Relaxed structures from a DFT study of the gas-phase reaction Mo(MeCp)(CO)(NO) + Si(NH2)4 → MoH(NHSi(NH2)3)(MeCp)(CO)(NO); second reactant: a molecular model of an amino group, surface modeled: silicon nitride

They can include metastable forms and fragments. Learned potentials proposed many of the starting structures.

A free molecule (7 C, 15 H, 1 Mo, 5 N, 2 O and 1 Si atoms, singlet), relaxed in ωB97X-D3(BJ):
31
pbc="F F F"
Mo -0.04 -1.314 0.272
C 1.746 1.34 1.717
H 1.408 1.944 0.865
H 1.053 1.521 2.55
H 2.752 1.676 2.02
C 1.782 -0.111 1.355
C 1.402 -1.195 2.193
H 1.033 -1.109 3.215
C 1.646 -2.411 1.484
H 1.494 -3.417 1.87
C 2.143 -2.077 0.197
H 2.42 -2.78 -0.587
C 2.213 -0.652 0.113
H 2.551 -0.081 -0.751
C -1.989 -1.636 0.797
O -3.083 -1.823 1.044
H -0.52 -2.901 0.613
N -0.859 0.606 0.341
H -1.413 0.856 1.149
Si -1.355 1.375 -1.103
N -2.184 2.805 -0.585
H -1.787 3.364 0.155
H -2.61 3.394 -1.284
N 0.074 1.493 -2.068
H 0.001 1.82 -3.019
H 0.932 1.802 -1.641
N -2.473 0.646 -2.188
H -3.448 0.583 -1.944
H -2.18 -0.118 -2.778
N -0.336 -1.656 -1.435
O -0.372 -1.946 -2.567

The reactants' complex (7 C, 15 H, 1 Mo, 5 N, 2 O and 1 Si atoms, singlet), relaxed in ωB97X-D3(BJ):
31
pbc="F F F"
Mo -1.23 0.4 -0.364
C 1.021 1.637 2.028
H 1.509 2.358 1.354
H 1.111 2.038 3.05
H 1.569 0.682 1.995
C -0.425 1.443 1.669
C -1.245 2.359 0.956
H -0.932 3.334 0.581
C -2.568 1.799 0.858
H -3.44 2.285 0.425
C -2.54 0.537 1.513
H -3.385 -0.142 1.626
C -1.217 0.315 2.016
H -0.884 -0.538 2.607
C -1.764 1.268 -2.032
O -2.183 1.81 -2.965
N -1.797 -1.159 -0.972
O -2.235 -2.201 -1.344
N 0.936 0.253 -0.976
H 1.049 0.673 -1.891
H 1.481 0.807 -0.323
Si 1.516 -1.433 -0.987
N 0.792 -2.121 -2.368
H -0.215 -2.157 -2.445
H 1.203 -2.968 -2.731
N 3.198 -1.624 -1.221
H 3.624 -1.581 -2.132
H 3.86 -1.505 -0.473
N 1.245 -1.931 0.632
H 1.635 -2.818 0.917
H 0.309 -1.82 0.996
